Relaxed point defects in BiLu3O6 (Ia-3)

Each is one defect in a periodic cell, named by the atoms that it adds and removes. Nearby atoms may have rearranged, and its site needn't be the most stable one. Unless it was free, the lattice is the bulk crystal's, which may come from another functional.

One Bi vacancy (Bi7Lu24O48, charge -3), relaxed in r2SCAN:
79
Lattice="0 0 -10.5464 0 10.5464 0 10.5464 0 0" pbc="T T T"
Lu 7.904 0.331 -10.533
Lu 2.614 4.885 -10.465
Lu 7.94 5.59 -10.526
Lu 2.655 10.248 -10.521
Lu 5.195 2.661 -10.16
Lu 0.017 7.896 -10.214
O 3.828 1.157 -9.573
O 6.872 4.035 -9.453
O 1.572 6.536 -9.465
O 8.99 9.277 -9.492
O 0.976 3.823 -9.388
O 9.458 1.525 -9.32
O 6.373 6.813 -9.306
O 4.183 8.951 -9.308
O 4.119 4.299 -9.099
O 6.543 1.079 -8.979
O 9.329 6.353 -8.991
O 1.231 9.45 -9.018
Lu 10.253 0.023 -7.894
Lu 4.893 0.081 -7.936
Bi 7.913 2.636 -7.91
Lu 0.391 5.188 -7.882
Lu 5.573 5.247 -7.927
Bi 2.64 7.909 -7.91
Bi 7.915 7.906 -7.91
O 9.286 4.191 -6.841
O 4.047 6.365 -6.801
O 6.501 9.459 -6.831
O 1.162 0.969 -6.72
O 6.372 3.741 -6.502
O 1.098 6.866 -6.511
O 9.455 9.006 -6.513
O 8.954 1.237 -6.367
O 4.306 1.444 -6.431
O 3.711 9.28 -6.353
O 6.835 6.534 -6.327
O 1.453 4.111 -6.246
Lu 0.086 2.608 -5.658
Lu 5.266 7.918 -5.607
Lu 2.668 0.384 -5.355
Lu 7.926 4.938 -5.285
Lu 2.624 5.566 -5.297
Lu 7.887 10.227 -5.295
Lu 5.252 2.619 -4.976
Lu 0.025 7.934 -4.956
O 6.817 1.238 -4.177
O 3.75 4.044 -4.178
O 9.015 6.525 -4.202
O 1.56 9.321 -4.19
O 1.083 1.564 -4.009
O 9.467 3.715 -4.05
O 4.221 6.831 -4.009
O 6.349 9.009 -4.02
O 4.038 1.091 -3.677
O 6.541 4.218 -3.715
O 1.245 6.368 -3.733
O 9.296 9.473 -3.738
Lu 10.233 5.25 -2.663
Lu 0.337 0.009 -2.649
Lu 5.596 0.019 -2.61
Bi 2.639 2.635 -2.638
Bi 7.914 2.635 -2.637
Lu 4.944 5.259 -2.625
Bi 2.64 7.909 -2.636
Bi 7.913 7.909 -2.637
O 9.285 1.052 -1.561
O 1.242 4.179 -1.595
O 6.53 6.343 -1.535
O 4.036 9.45 -1.539
O 4.196 3.703 -1.265
O 9.478 6.807 -1.254
O 1.059 8.985 -1.264
O 6.361 1.554 -1.222
O 1.532 1.227 -1.096
O 9.011 4.032 -1.096
O 3.721 6.494 -1.083
O 6.812 9.291 -1.071
Lu 0.028 2.651 -0.297
Lu 5.255 7.883 -0.318

One interstitial Bi atom (Bi9Lu24O48, charge +3), relaxed in r2SCAN:
81
Lattice="0 0 -10.5464 0 10.5464 0 10.5464 0 0" pbc="T T T"
Lu 5.296 2.616 -10.274
Lu 10.523 7.904 -10.261
O 3.805 1.154 -9.528
O 6.842 4.03 -9.507
O 1.53 6.549 -9.493
O 1.022 3.798 -9.389
O 6.402 6.843 -9.382
O 9.027 9.313 -9.438
O 4.197 8.922 -9.335
O 9.693 1.595 -9.229
O 4.06 4.205 -9.102
O 6.554 1.051 -9.021
O 9.296 6.364 -9.037
O 1.323 9.688 -8.951
Bi 1.737 1.73 -8.821
Lu 5.695 5.343 -8.038
Bi 7.898 2.625 -7.932
Lu 0.277 5.291 -7.928
Bi 2.62 7.893 -7.921
Bi 7.893 7.888 -7.929
Lu 4.971 10.487 -7.941
Lu 10.083 10.436 -7.808
Bi 3.475 3.474 -7.074
O 3.927 6.171 -6.914
O 9.251 4.179 -6.838
O 6.496 9.413 -6.828
O 1.161 1.017 -6.749
O 6.18 3.635 -6.619
O 4.209 1.445 -6.49
O 1.046 6.837 -6.515
O 9.379 8.929 -6.468
O 8.927 1.211 -6.355
O 6.763 6.463 -6.42
O 3.714 9.247 -6.367
O 1.449 4.057 -6.336
Lu 10.493 2.604 -5.579
Lu 5.258 7.876 -5.609
Lu 2.622 0.272 -5.255
Lu 7.879 4.936 -5.294
Lu 7.871 10.162 -5.264
Lu 2.511 5.689 -5.199
Lu 5.347 2.508 -4.856
Lu 10.503 7.903 -4.93
O 3.634 3.922 -4.362
O 6.847 1.165 -4.152
O 8.945 6.489 -4.23
O 1.512 9.29 -4.183
O 9.417 3.719 -4.057
O 4.131 6.759 -4.084
O 6.323 8.94 -4.057
O 1.058 1.526 -3.996
O 6.466 4.125 -3.786
O 4.035 1.039 -3.709
O 1.169 6.398 -3.701
O 9.289 9.46 -3.703
Bi 7.894 2.616 -2.66
Lu 4.941 5.253 -2.67
Lu 10.166 5.282 -2.681
Bi 2.623 7.889 -2.658
Bi 7.89 7.884 -2.662
Bi 2.632 2.612 -2.649
Lu 0.288 10.518 -2.645
Lu 5.623 10.499 -2.642
O 1.215 4.19 -1.625
O 6.495 6.317 -1.606
O 4.085 9.373 -1.62
O 9.319 1.109 -1.525
O 6.37 1.51 -1.257
O 4.183 3.71 -1.298
O 9.465 6.844 -1.263
O 8.929 4.08 -1.175
O 1.115 9.024 -1.233
O 3.723 6.49 -1.134
O 6.849 9.283 -1.085
O 1.602 1.323 -0.836
Lu 10.436 2.742 -0.466
Lu 5.289 7.865 -0.384
Lu 2.608 4.967 -0.06
Lu 2.748 10.075 -0.112
Lu 7.91 0.285 -0.027
Lu 7.91 5.619 -0.047

Lu in place of one O atom (Bi8Lu25O47, charge -3), loosely relaxed in r2SCAN:
80
Lattice="0 0 -10.5464 0 10.5464 0 10.5464 0 0" pbc="T T T"
Lu 7.886 0.279 -10.488
Lu 2.754 4.919 -10.361
Lu 10.536 7.881 -10.188
O 6.891 3.974 -9.531
O 9.473 1.337 -9.372
O 1.178 3.868 -9.377
O 1.675 6.628 -9.363
O 4.111 8.975 -9.424
O 8.842 9.141 -9.376
O 6.446 6.939 -9.295
O 6.347 0.993 -9.119
O 9.389 6.317 -9.114
O 4.398 4.385 -9.04
O 1.082 9.447 -9.034
Bi 8.603 3.116 -8.124
Bi 3.07 1.788 -7.953
Lu 5.763 2.823 -7.996
Lu 5.089 10.163 -7.98
Lu 0.364 5.19 -7.901
Lu 5.481 5.714 -7.796
Bi 8.085 7.743 -7.777
Bi 2.447 8.072 -7.827
Lu 10.172 10.534 -7.839
O 3.895 6.549 -6.752
O 6.644 9.34 -6.781
O 9.097 4.831 -6.705
O 1.024 6.908 -6.562
O 9.432 9.003 -6.473
O 0.91 0.651 -6.354
O 8.936 1.372 -6.321
O 5.974 4.005 -6.333
O 1.317 4.087 -6.251
O 3.919 9.379 -6.216
O 6.661 6.59 -6.124
Lu 0.088 2.53 -5.497
Lu 2.543 5.518 -5.295
Lu 5.239 7.972 -5.348
Lu 7.898 10.313 -5.279
Lu 2.558 0.162 -5.203
Lu 7.791 5.039 -5.11
Lu 10.504 7.892 -4.917
Lu 5.189 2.731 -4.759
O 6.681 1.215 -4.201
O 9.479 3.823 -4.115
O 3.674 4.099 -4.078
O 8.848 6.633 -4.05
O 1.573 9.155 -4.05
O 3.985 1.111 -3.902
O 1.066 1.541 -3.852
O 1.095 6.253 -3.897
O 4.055 6.862 -3.917
O 6.416 9.021 -3.886
O 9.323 9.523 -3.789
O 6.48 4.06 -3.548
Bi 8.076 2.46 -2.742
Lu 10.241 5.209 -2.642
Lu 4.928 5.317 -2.606
Lu 0.292 10.526 -2.569
Lu 5.415 0.073 -2.522
Bi 2.479 7.689 -2.48
Bi 7.971 8.067 -2.534
Bi 2.633 2.527 -2.439
O 3.916 9.138 -1.747
O 6.579 6.426 -1.591
O 9.238 0.906 -1.529
O 1.275 4.202 -1.531
O 6.611 1.622 -1.346
O 4.159 3.855 -1.263
O 8.963 3.953 -1.181
O 9.551 6.759 -1.249
O 1.052 9.055 -1.168
O 4.005 1.076 -1.066
O 1.349 1.263 -0.99
O 3.793 6.449 -1.011
O 6.632 9.405 -1.017
Lu 5.261 7.879 -0.366
Lu 0.013 2.74 -0.159
Lu 5.166 2.475 -0.095
Lu 2.615 10.255 -0.08
Lu 7.954 5.558 -0.042

Lu in place of one O atom (Bi8Lu25O47, charge -2, atomic moments summing to 0.8 μB), loosely relaxed in r2SCAN:
80
Lattice="0 0 -10.5464 0 10.5464 0 10.5464 0 0" pbc="T T T"
Lu 7.893 0.283 -10.486
Lu 2.726 4.899 -10.388
Lu 10.532 7.891 -10.188
O 6.902 3.992 -9.469
O 9.484 1.344 -9.366
O 1.187 3.827 -9.363
O 1.66 6.604 -9.383
O 4.1 9.012 -9.429
O 8.859 9.156 -9.37
O 6.41 6.914 -9.282
O 6.318 0.977 -9.128
O 9.378 6.329 -9.115
O 4.379 4.183 -9.035
O 1.121 9.474 -9.039
Bi 8.638 3.122 -8.114
Lu 5.863 2.739 -7.952
Lu 5.07 10.162 -7.968
Lu 0.37 5.207 -7.91
Bi 3.029 1.95 -7.811
Lu 5.477 5.631 -7.817
Bi 8.071 7.744 -7.783
Bi 2.448 8.034 -7.846
Lu 10.181 10.528 -7.843
O 3.89 6.505 -6.794
O 6.628 9.349 -6.788
O 9.088 4.868 -6.725
O 1.023 6.917 -6.563
O 1.086 0.736 -6.51
O 9.437 9.007 -6.474
O 9.019 1.339 -6.306
O 6.023 3.976 -6.317
O 1.304 4.106 -6.253
O 3.872 9.392 -6.251
O 6.636 6.576 -6.164
Lu 0.114 2.54 -5.482
Lu 5.232 7.975 -5.384
Lu 2.536 5.528 -5.293
Lu 7.894 10.307 -5.272
Lu 2.538 0.132 -5.132
Lu 7.787 5.041 -5.121
Lu 10.482 7.875 -4.917
Lu 5.179 2.736 -4.744
O 6.687 1.224 -4.206
O 9.492 3.826 -4.126
O 3.665 4.108 -4.078
O 8.834 6.628 -4.051
O 1.544 9.136 -4.044
O 3.982 1.102 -3.878
O 1.068 1.487 -3.881
O 1.09 6.259 -3.885
O 4.048 6.877 -3.936
O 6.391 9.024 -3.904
O 9.309 9.519 -3.786
O 6.479 4.07 -3.539
Bi 8.075 2.475 -2.752
Lu 10.228 5.22 -2.639
Lu 4.928 5.338 -2.615
Lu 0.272 10.517 -2.559
Lu 5.418 0.076 -2.504
Bi 2.472 7.681 -2.476
Bi 7.949 8.06 -2.539
Bi 2.642 2.524 -2.437
O 3.904 9.154 -1.742
O 6.569 6.431 -1.578
O 9.241 0.928 -1.518
O 1.271 4.214 -1.518
O 6.62 1.644 -1.343
O 4.152 3.862 -1.286
O 8.955 3.963 -1.174
O 9.537 6.777 -1.248
O 1.049 9.047 -1.174
O 4.007 1.107 -1.027
O 1.35 1.261 -1.006
O 3.794 6.451 -0.99
O 6.635 9.412 -1.012
Lu 5.257 7.89 -0.351
Lu 0.007 2.728 -0.183
Lu 5.194 2.526 -0.1
Lu 2.61 10.248 -0.108
Lu 7.953 5.568 -0.042
